Relaxed point defects in ZnHfO3 (R3c)

Each is one defect in a periodic cell, named by the atoms that it adds and removes. Nearby atoms may have rearranged, and its site needn't be the most stable one. Unless it was free, the lattice is the bulk crystal's, which may come from another functional.

N in place of one O atom (Hf16NO47Zn16, charge +1, atomic moments summing to 1.5 μB), loosely relaxed in r2SCAN:
80
Lattice="-5.2826 -9.1498 0 -10.5652 0 0 -5.2826 -3.0499 -9.551" pbc="T T T"
Hf -15.841 -12.178 -9.542
Hf -13.207 -7.636 -9.529
N -11.376 -10.587 -8.57
O -16.614 -10.585 -8.523
O -14.227 -9.082 -8.507
O -9.028 -9.093 -8.545
O -16.735 -7.79 -8.534
O -11.439 -7.766 -8.48
O -13.947 -6.019 -8.516
O -8.681 -6.011 -8.526
O -11.61 -4.485 -8.549
O -6.296 -4.515 -8.541
O -14.104 -3.191 -8.508
O -8.781 -3.189 -8.528
Zn -18.511 -10.665 -7.891
Zn -15.844 -6.115 -7.877
Zn -10.576 -6.053 -7.893
Zn -13.272 -10.665 -7.748
Hf -15.874 -9.138 -7.16
Hf -7.92 -4.58 -7.165
Hf -13.21 -4.569 -7.148
Hf -10.567 -9.03 -7.04
O -14.803 -10.59 -6.163
O -9.574 -10.582 -6.156
O -7.171 -2.921 -6.178
O -17.632 -9.309 -6.139
O -12.339 -9.272 -6.096
O -15.121 -7.529 -6.145
O -9.756 -7.506 -6.086
O -12.16 -6.018 -6.142
O -6.891 -6.008 -6.145
O -14.974 -4.722 -6.131
O -9.689 -4.728 -6.148
O -12.461 -2.96 -6.135
Zn -13.232 -7.582 -5.493
Zn -10.559 -3.04 -5.543
Zn -5.285 -3.041 -5.501
Zn -7.869 -7.612 -5.445
Hf -5.283 -6.08 -4.764
Hf -2.647 -1.528 -4.764
Hf -10.554 -6.085 -4.74
Hf -7.925 -1.519 -4.727
O -6.326 -7.541 -3.771
O -14.068 -6.276 -3.774
O -6.037 -4.478 -3.757
O -8.961 -2.991 -3.784
O -3.667 -2.985 -3.756
O -11.439 -1.691 -3.758
O -13.966 -9.065 -3.747
O -8.664 -9.073 -3.728
O -11.573 -7.549 -3.746
O -8.786 -6.244 -3.712
O -11.324 -4.499 -3.741
O -6.157 -1.688 -3.745
Zn -15.869 -9.14 -3.207
Zn -10.56 -9.154 -3.109
Zn -13.218 -4.589 -3.136
Zn -7.92 -4.558 -3.113
Hf -13.197 -7.63 -2.378
Hf -7.919 -7.622 -2.353
Hf -10.572 -3.083 -2.397
Hf -5.269 -3.057 -2.373
O -12.168 -9.08 -1.376
O -6.874 -9.107 -1.388
O -14.97 -7.812 -1.37
O -9.686 -7.774 -1.35
O -12.471 -6.02 -1.353
O -9.527 -4.518 -1.367
O -4.261 -4.525 -1.373
O -7.041 -3.256 -1.376
O -12.338 -3.213 -1.361
O -9.734 -1.515 -1.396
O -7.124 -6.074 -1.275
O -4.541 -1.445 -1.349
Zn -10.574 -6.095 -0.733
Zn -5.23 -6.127 -0.66
Zn -7.839 -1.559 -0.73
Zn -2.649 -1.52 -0.739
Hf -10.491 -0.155 -0.109
Hf -2.649 -4.567 -0.004

N in place of one O atom (Hf16NO47Zn16, charge +3), loosely relaxed in r2SCAN:
80
Lattice="-5.2826 -9.1498 0 -10.5652 0 0 -5.2826 -3.0499 -9.551" pbc="T T T"
Hf -15.911 -12.146 -9.546
Hf -13.214 -7.585 -9.4
O -9.091 -9.104 -8.612
O -11.708 -4.498 -8.59
O -16.66 -10.59 -8.489
O -14.291 -9.049 -8.54
O -16.731 -7.762 -8.499
O -8.667 -6.047 -8.5
O -6.316 -4.453 -8.547
O -8.933 -3.323 -8.482
O -11.44 -7.721 -8.413
O -13.976 -6.044 -8.423
O -14.141 -3.143 -8.37
Zn -10.567 -5.981 -7.987
Zn -13.38 -10.728 -7.939
Zn -18.531 -10.61 -7.852
Zn -15.893 -6.065 -7.838
Hf -15.87 -9.136 -7.165
Hf -13.191 -4.558 -7.082
Hf -7.921 -4.576 -7.131
Hf -10.468 -8.926 -7.025
O -12.288 -9.336 -6.257
O -14.793 -10.593 -6.201
O -9.517 -10.533 -6.17
O -6.843 -5.995 -6.157
O -7.14 -2.931 -6.223
O -17.624 -9.328 -6.119
O -15.136 -7.569 -6.071
O -12.175 -6.04 -6.086
O -9.693 -4.767 -6.132
O -14.972 -4.707 -6.094
O -9.676 -7.516 -5.979
O -12.401 -2.996 -6.038
Zn -13.221 -7.662 -5.587
Zn -10.484 -3.048 -5.556
Zn -5.247 -2.983 -5.599
Zn -7.762 -7.598 -5.546
Hf -13.167 -10.672 -4.839
Hf -10.582 -6.052 -4.715
Hf -5.253 -6.043 -4.737
Hf -13.172 -1.556 -4.737
O -13.867 -9.017 -3.873
O -6.372 -7.53 -3.757
O -3.677 -2.99 -3.783
O -9.014 -2.907 -3.832
O -6.154 -1.745 -3.793
O -11.509 -7.575 -3.736
O -14.083 -6.254 -3.707
O -6.083 -4.554 -3.66
O -11.325 -4.477 -3.676
O -8.674 -9.122 -3.632
O -8.803 -6.151 -3.619
O -11.46 -1.569 -3.618
Zn -15.754 -9.056 -3.474
Zn -10.606 -9.231 -3.085
Zn -13.223 -4.571 -3.113
Zn -7.972 -4.415 -3.117
Hf -8.061 -7.62 -2.496
Hf -13.133 -7.624 -2.424
Hf -5.253 -3.063 -2.409
Hf -10.582 -3.039 -2.367
O -12.177 -9.131 -1.424
O -14.925 -7.903 -1.433
O -9.438 -4.49 -1.376
O -4.165 -4.479 -1.423
O -7.01 -3.383 -1.356
O -4.579 -1.445 -1.354
O -9.7 -7.749 -1.307
O -12.44 -6.032 -1.331
O -12.308 -3.148 -1.29
O -9.677 -1.542 -1.299
O -7.054 -8.857 -1.001
Zn -4.966 -6.131 -0.867
O -6.916 -6.567 -0.832
Zn -10.529 -6.038 -0.752
Zn -7.755 -1.638 -0.781
Zn -2.752 -1.568 -0.545
Hf -10.364 -0.159 -0.078
N -6.805 -7.781 -0.005
Hf -13.159 -4.565 0

N in place of one O atom (Hf16NO47Zn16, atomic moments summing to 0.7 μB), loosely relaxed in r2SCAN:
80
Lattice="-5.2826 -9.1498 0 -10.5652 0 0 -5.2826 -3.0499 -9.551" pbc="T T T"
Hf -13.209 -7.619 -9.534
Hf -7.928 -7.621 -9.538
Hf -10.596 -3.048 -9.545
N -11.336 -10.551 -8.565
O -16.626 -10.602 -8.509
O -14.268 -9.069 -8.534
O -8.943 -9.044 -8.496
O -16.728 -7.786 -8.527
O -11.446 -7.763 -8.494
O -13.965 -6.026 -8.506
O -8.663 -5.994 -8.538
O -11.607 -4.511 -8.532
O -6.3 -4.501 -8.525
O -14.088 -3.218 -8.531
O -8.832 -3.222 -8.526
Zn -13.214 -10.677 -8.134
Zn -18.532 -10.671 -7.897
Zn -15.862 -6.112 -7.872
Zn -10.548 -6.076 -7.881
Hf -7.921 -4.551 -7.152
Hf -15.865 -9.164 -7.146
Hf -10.583 -9.094 -7.089
Hf -13.216 -4.576 -7.144
O -14.853 -10.591 -6.116
O -9.566 -10.598 -6.149
O -17.63 -9.305 -6.12
O -12.312 -9.246 -6.056
O -15.125 -7.538 -6.137
O -9.784 -7.492 -6.121
O -12.181 -6.015 -6.123
O -6.894 -6.01 -6.144
O -14.977 -4.728 -6.122
O -9.692 -4.726 -6.141
O -12.477 -2.963 -6.131
O -7.167 -2.96 -6.134
Zn -13.235 -7.59 -5.491
Zn -7.898 -7.608 -5.505
Zn -10.577 -3.051 -5.515
Zn -5.289 -3.049 -5.473
Hf -13.214 -10.666 -4.797
Hf -10.56 -6.097 -4.751
Hf -5.288 -6.094 -4.756
Hf -2.653 -1.525 -4.759
O -6.32 -7.554 -3.758
O -14.071 -6.259 -3.764
O -11.314 -4.482 -3.758
O -8.955 -2.971 -3.762
O -6.166 -1.715 -3.751
O -13.955 -9.057 -3.749
O -8.691 -9.074 -3.731
O -11.564 -7.54 -3.72
O -8.79 -6.247 -3.723
O -6.044 -4.503 -3.733
O -3.674 -2.986 -3.746
O -11.453 -1.683 -3.748
Zn -15.848 -9.149 -3.161
Zn -10.589 -9.178 -3.133
Zn -13.202 -4.576 -3.114
Zn -7.938 -4.553 -3.119
Hf -13.209 -7.62 -2.381
Hf -7.928 -7.628 -2.367
Hf -10.567 -3.06 -2.394
Hf -5.283 -3.072 -2.364
O -12.186 -9.082 -1.378
O -6.906 -9.113 -1.386
O -14.971 -7.797 -1.372
O -12.462 -6.013 -1.357
O -9.529 -4.507 -1.375
O -12.341 -3.217 -1.38
O -7.058 -3.229 -1.36
O -9.784 -1.47 -1.392
O -4.56 -1.45 -1.356
O -9.68 -7.777 -1.324
O -7.155 -6.07 -1.28
O -4.279 -4.526 -1.345
Zn -10.57 -6.089 -0.724
Zn -7.902 -1.537 -0.736
Zn -2.666 -1.543 -0.745
Zn -5.253 -6.133 -0.616
Hf -10.542 -0.072 -0.053

N in place of one O atom (Hf16NO47Zn16, charge +2, atomic moments summing to 0.7 μB), loosely relaxed in r2SCAN:
80
Lattice="-5.2826 -9.1498 0 -10.5652 0 0 -5.2826 -3.0499 -9.551" pbc="T T T"
Hf -15.869 -12.155 -9.529
Hf -18.44 -7.591 -9.537
Hf -13.225 -7.564 -9.416
N -11.792 -10.455 -9.104
O -9.071 -9.082 -8.611
O -14.34 -9.019 -8.553
O -11.682 -4.478 -8.579
O -16.659 -10.593 -8.488
O -16.748 -7.736 -8.475
O -8.676 -6.014 -8.517
O -6.318 -4.466 -8.536
O -14.174 -3.177 -8.46
O -8.84 -3.222 -8.52
O -11.462 -7.685 -8.413
O -13.991 -6.029 -8.445
Zn -18.56 -10.651 -7.936
Zn -10.568 -5.98 -7.927
Zn -13.356 -10.64 -7.822
Zn -15.891 -6.057 -7.803
Hf -7.928 -4.55 -7.164
Hf -15.905 -9.122 -7.148
Hf -10.538 -8.963 -7.069
Hf -13.219 -4.545 -7.12
O -14.794 -10.574 -6.197
O -9.548 -10.557 -6.216
O -7.155 -2.915 -6.196
O -17.65 -9.279 -6.104
O -12.31 -9.274 -6.15
O -15.128 -7.542 -6.092
O -9.735 -7.526 -6.052
O -12.169 -5.995 -6.104
O -6.871 -5.972 -6.132
O -14.987 -4.714 -6.101
O -9.694 -4.737 -6.132
O -12.436 -2.973 -6.109
Zn -5.27 -2.998 -5.584
Zn -13.223 -7.592 -5.53
Zn -7.834 -7.56 -5.477
Zn -10.526 -3.02 -5.526
Hf -13.197 -10.647 -4.79
Hf -13.197 -1.553 -4.789
Hf -10.555 -6.076 -4.726
Hf -5.267 -6.072 -4.727
O -13.935 -9.049 -3.786
O -11.544 -7.572 -3.756
O -8.981 -2.957 -3.828
O -3.691 -2.982 -3.791
O -11.423 -1.702 -3.768
O -6.166 -1.733 -3.774
O -8.702 -9.129 -3.69
O -6.333 -7.533 -3.723
O -14.063 -6.252 -3.731
O -8.767 -6.276 -3.665
O -11.312 -4.521 -3.685
O -6.081 -4.565 -3.645
Zn -15.832 -9.142 -3.232
Zn -7.987 -4.521 -3.198
Zn -10.614 -9.209 -3.096
Zn -13.217 -4.554 -3.119
Hf -7.962 -7.788 -2.415
Hf -13.143 -7.622 -2.409
Hf -10.551 -3.071 -2.389
Hf -5.28 -3.058 -2.398
O -6.868 -9.228 -1.476
O -12.145 -9.105 -1.415
O -14.925 -7.874 -1.426
O -9.413 -4.535 -1.419
O -4.177 -4.472 -1.423
O -9.652 -7.774 -1.309
O -12.434 -6.046 -1.305
O -7.017 -3.336 -1.336
O -12.295 -3.213 -1.341
O -9.704 -1.527 -1.349
O -4.576 -1.452 -1.347
Zn -10.511 -6.071 -0.751
Zn -4.926 -6.123 -0.835
Zn -7.802 -1.579 -0.771
Zn -2.691 -1.553 -0.729
O -6.904 -6.581 -0.632
Hf -10.509 -0.14 -0.13

N in place of one O atom (Hf38NO113Zn38, charge -1), relaxed in r2SCAN:
190
Lattice="7.9239 10.6747 4.7755 13.2065 -1.525 -4.7755 -5.2826 12.1997 -4.7755" pbc="T T T"
Hf 7.92 10.689 -9.53
Hf 10.563 9.15 -7.156
Hf 7.872 13.702 -7.17
Hf 5.285 9.172 -7.143
O 11.43 4.439 -6.128
O 8.662 6.195 -6.145
O 6.301 7.699 -6.14
O 11.589 7.7 -6.137
O 3.506 8.977 -6.136
O 8.797 8.998 -6.134
O 6.036 10.721 -6.081
O 0.742 10.752 -6.129
O 11.307 10.763 -6.136
O 3.621 12.277 -6.089
O 8.954 12.286 -6.114
O 6.174 13.605 -6.054
O 11.459 13.569 -6.109
O 8.671 15.38 -6.139
O 11.585 16.849 -6.139
Zn 5.283 6.101 -5.516
Zn 10.551 6.119 -5.502
Zn 2.634 10.661 -5.495
Zn 7.932 10.691 -5.506
Zn 13.205 10.672 -5.517
Zn 10.547 15.247 -5.536
Zn 5.276 15.266 -5.497
Hf 10.58 3.078 -4.759
Hf 2.634 7.615 -4.755
Hf 7.916 7.631 -4.765
Hf 13.205 7.624 -4.763
Hf -0.004 12.196 -4.761
Hf 5.278 12.205 -4.805
Hf 10.559 12.206 -4.759
Hf 7.93 16.763 -4.761
Hf 13.2 16.775 -4.764
N 12.507 0.173 -3.852
O 9.51 1.609 -3.778
O 4.544 4.658 -3.754
O 9.801 4.68 -3.755
O 15.115 4.682 -3.765
O 6.896 6.171 -3.755
O 9.688 7.475 -3.754
O 12.461 9.239 -3.754
O -3.49 12.026 -3.765
O 15.098 13.812 -3.754
O 1.621 15.319 -3.755
O 14.972 16.616 -3.758
O 12.461 18.385 -3.751
O 14.815 19.895 -3.751
O 14.893 1.641 -3.66
O 7.039 2.886 -3.746
O 12.288 2.981 -3.682
O 1.621 6.162 -3.724
O 12.183 6.184 -3.736
O -0.879 7.444 -3.74
O 4.407 7.467 -3.749
O 14.971 7.467 -3.748
O -3.394 9.225 -3.74
O 1.888 9.226 -3.744
O 7.179 9.222 -3.729
O -1.017 10.737 -3.745
O 4.249 10.745 -3.741
O 9.543 10.75 -3.741
O 14.828 10.746 -3.749
O 1.751 12.036 -3.732
O 7.042 12.029 -3.734
O 12.338 12.042 -3.747
O -0.753 13.806 -3.745
O 4.534 13.807 -3.728
O 9.809 13.813 -3.74
O 6.909 15.335 -3.722
O 12.181 15.327 -3.744
O 4.405 16.608 -3.75
O 9.695 16.625 -3.732
O 7.181 18.392 -3.744
O 9.546 19.893 -3.739
O 12.311 21.192 -3.745
Zn 10.634 0.007 -3.5
Zn 2.656 4.571 -3.109
Zn 7.914 4.564 -3.127
Zn 13.23 4.597 -3.077
Zn -0.009 9.127 -3.111
Zn 15.842 9.144 -3.122
Zn 5.279 9.156 -3.126
Zn 10.566 9.155 -3.117
Zn -2.656 13.721 -3.102
Zn 2.64 13.719 -3.133
Zn 7.907 13.714 -3.128
Zn 13.206 13.73 -3.127
Zn 5.289 18.29 -3.118
Zn 10.576 18.3 -3.1
Zn 15.835 18.302 -3.124
Hf 7.934 1.504 -2.368
Hf 0.001 6.065 -2.351
Hf 5.277 6.101 -2.379
Hf 10.558 6.103 -2.374
Hf 15.849 6.104 -2.378
Hf 2.645 10.67 -2.375
Hf 7.919 10.676 -2.376
Hf 13.207 10.679 -2.381
Hf 5.279 15.24 -2.374
Hf 10.557 15.248 -2.375
Hf -0.005 15.253 -2.385
Hf 15.846 15.255 -2.381
Hf 7.921 19.816 -2.369
O 3.674 0.068 -1.374
O 6.15 1.366 -1.358
O 3.382 3.138 -1.367
O 8.666 3.136 -1.369
O 6.302 4.649 -1.368
O 3.5 5.933 -1.382
O 8.788 5.944 -1.364
O 14.081 5.955 -1.36
O 0.737 7.696 -1.355
O 6.023 7.707 -1.361
O 11.312 7.717 -1.371
O 16.595 7.716 -1.365
O 3.656 9.213 -1.354
O 8.946 9.222 -1.361
O 14.225 9.22 -1.364
O 0.872 10.51 -1.36
O 6.151 10.513 -1.357
O 11.443 10.512 -1.369
O 3.382 12.28 -1.358
O 8.669 12.287 -1.36
O 13.965 12.281 -1.364
O 19.188 12.323 -1.403
O 1.018 13.797 -1.367
O 6.306 13.798 -1.353
O 11.588 13.793 -1.369
O 16.856 13.825 -1.358
O 3.509 15.09 -1.357
O 14.075 15.091 -1.369
O 0.742 16.86 -1.364
O 6.022 16.86 -1.359
O 11.308 16.855 -1.351
O 3.665 18.365 -1.363
O 0.872 19.655 -1.37
O 0.966 4.593 -1.314
O 11.566 4.683 -1.321
O 16.732 10.518 -1.345
O 8.797 15.096 -1.349
O 8.937 18.367 -1.344
O 6.157 19.664 -1.349
Zn -0.054 2.94 -0.651
Zn 5.279 3.053 -0.744
Zn 2.633 7.613 -0.722
Zn 7.921 7.628 -0.729
Zn 13.198 7.622 -0.71
Zn 18.496 7.614 -0.743
Zn 5.28 12.2 -0.738
Zn 10.564 12.195 -0.733
Zn 15.865 12.219 -0.728
Zn 2.635 16.772 -0.741
Zn 7.91 16.772 -0.707
Zn 5.277 21.354 -0.727
Hf 2.621 4.561 0.02
Hf 7.922 4.575 0.005
Hf 5.283 9.148 0.012
Hf 10.565 9.144 0.005
Hf 15.827 9.147 0.01
Hf 2.635 13.723 0.004
Hf 7.93 13.722 0.015
Hf 13.211 13.719 0.005
Hf 5.281 18.291 0.017
O 4.416 4.417 1.017
O 7.176 6.18 1.016
O 4.267 7.7 1.033
O 9.55 7.685 1.016
O 7.057 8.991 1.018
O 12.336 8.984 1.026
O 15.094 10.749 1.036
O 4.527 10.76 1.022
O 9.837 10.766 0.994
O 6.904 12.268 1.023
O 12.194 12.266 1.011
O 4.401 13.556 1.013
O 9.704 13.574 1.016
O 7.175 15.333 1.029
O 4.261 16.837 1.028
Zn 5.284 6.097 1.652
Zn 7.948 10.673 1.677
Zn 13.202 10.672 1.667
Zn 5.276 15.234 1.675
Hf 7.931 7.62 2.395
Hf 5.285 12.195 2.386
Hf 10.573 12.199 2.385
O 8.812 11.981 3.339
O 8.686 9.21 3.386
O 6.293 10.727 3.385
